Relaxed structures: Pm-3m TbHg(100) on I4/mmm NbGa3(112)

2 cells of TbHg(100) on 1 of NbGa3(112), with [01-1] along [11-1]; the film is strained by +2.3% and −2.4% in the plane and +0.4% along its normal. The learned potential PET-MAD placed the film on the substrate, for up to three pairs of terminations. DFT then relaxed up to 6 Å on each side of the interface, with the rest of the substrate held and the rest of the film rigid, and the same atoms of each slab alone.

The interface (18 Ga, 8 Hg, 6 Nb and 8 Tb atoms), relaxed in r2SCAN+rVV10:
40
Lattice="5.1008 0 0 0 5.3442 0 0 0 40.32" pbc="T T F"
Ga 3.213 5.339 6.621
Ga 0.658 1.387 6.976
Ga 0.656 3.962 6.982
Nb 3.236 2.669 7.145
Ga 2.072 1.311 9.257
Ga 4.693 2.669 9.293
Ga 2.073 4.025 9.26
Nb 4.6 5.342 9.281
Ga 0.901 0 11.57
Ga 3.452 1.336 11.57
Nb 0.901 2.672 11.57
Ga 3.452 4.008 11.57
Nb 2.289 0 13.829
Ga 4.832 1.329 13.857
Ga 2.248 2.672 13.89
Ga 4.832 4.014 13.857
Nb 3.688 2.671 16.111
Ga 1.097 1.355 16.165
Ga 1.097 3.988 16.165
Ga 3.54 5.343 16.19
Nb 5.085 0.001 18.314
Ga 2.416 1.315 18.448
Ga 2.412 4.024 18.448
Ga 4.564 2.673 18.764
Tb 3.565 5.337 20.932
Tb 1.164 2.664 21.012
Hg 3.705 2.666 22.822
Hg 1.025 5.337 22.795
Tb 3.628 5.34 24.619
Tb 1.108 2.667 24.657
Hg 3.646 2.666 26.45
Hg 1.096 5.338 26.45
Tb 1.096 2.666 28.304
Tb 3.646 5.338 28.304
Hg 1.094 0.004 30.157
Hg 3.644 2.676 30.157
Tb 1.096 2.659 32.039
Tb 3.647 5.331 32.039
Hg 3.645 2.656 33.7
Hg 1.094 5.329 33.7

The strained slab of Pm-3m TbHg(100) alone (8 Hg and 8 Tb atoms), relaxed in r2SCAN+rVV10:
16
Lattice="5.1008 0 0 0 5.3442 0 0 0 25.92" pbc="T T F"
Tb 1.13 2.67 6.713
Tb 3.68 5.342 6.712
Hg 3.68 2.671 8.286
Hg 1.13 5.343 8.285
Tb 1.129 2.67 10.279
Tb 3.68 5.342 10.278
Hg 3.679 2.669 12.07
Hg 1.129 5.341 12.07
Tb 1.129 2.669 13.924
Tb 3.679 5.341 13.924
Hg 1.127 0.007 15.777
Hg 3.678 2.679 15.777
Tb 1.129 2.662 17.659
Tb 3.68 5.334 17.659
Hg 3.678 2.659 19.32
Hg 1.128 5.332 19.32

The interface (18 Ga, 8 Hg, 6 Nb and 8 Tb atoms), relaxed in r2SCAN+rVV10:
40
Lattice="5.1008 0 0 0 5.3442 0 0 0 40.32" pbc="T T F"
Ga 3.213 5.339 6.773
Ga 0.658 1.387 7.127
Ga 0.656 3.962 7.133
Nb 3.236 2.669 7.296
Ga 2.072 1.311 9.409
Ga 4.693 2.669 9.445
Ga 2.073 4.025 9.411
Nb 4.6 5.342 9.432
Ga 0.901 0 11.721
Ga 3.452 1.336 11.721
Nb 0.901 2.672 11.721
Ga 3.452 4.008 11.721
Nb 2.289 0.002 13.986
Ga 4.833 1.337 13.993
Ga 2.281 2.676 14.034
Ga 4.846 4.012 14.012
Ga 3.604 0.01 16.306
Ga 1.1 1.333 16.258
Nb 3.702 2.676 16.302
Ga 1.121 3.984 16.334
Ga 2.394 1.375 18.539
Nb 5.065 5.34 18.471
Ga 2.571 4.106 18.6
Ga 4.88 2.645 18.873
Hg 3.733 1.044 20.918
Hg 1.125 3.841 20.887
Tb 3.694 3.764 22.525
Tb 1.158 1.125 22.555
Hg 3.71 1.12 24.495
Hg 1.154 3.814 24.512
Tb 1.154 1.119 26.246
Tb 3.705 3.791 26.246
Hg 3.705 1.119 28.1
Hg 1.154 3.791 28.1
Tb 1.155 1.114 29.913
Tb 3.706 3.786 29.913
Hg 3.703 1.12 31.887
Hg 1.153 3.792 31.887
Tb 1.156 1.112 33.559
Tb 3.707 3.784 33.559

The strained slab of Pm-3m TbHg(100) alone (8 Hg and 8 Tb atoms), relaxed in r2SCAN+rVV10:
16
Lattice="5.1008 0 0 0 5.3442 0 0 0 25.92" pbc="T T F"
Hg 3.731 1.119 6.608
Hg 1.18 3.792 6.608
Tb 1.181 1.12 8.309
Tb 3.731 3.792 8.309
Hg 3.73 1.128 10.197
Hg 1.179 3.8 10.197
Tb 1.18 1.125 11.999
Tb 3.73 3.797 11.999
Hg 3.73 1.125 13.853
Hg 1.18 3.797 13.853
Tb 1.181 1.12 15.666
Tb 3.731 3.792 15.666
Hg 3.729 1.126 17.64
Hg 1.178 3.798 17.64
Tb 1.182 1.119 19.312
Tb 3.732 3.791 19.312
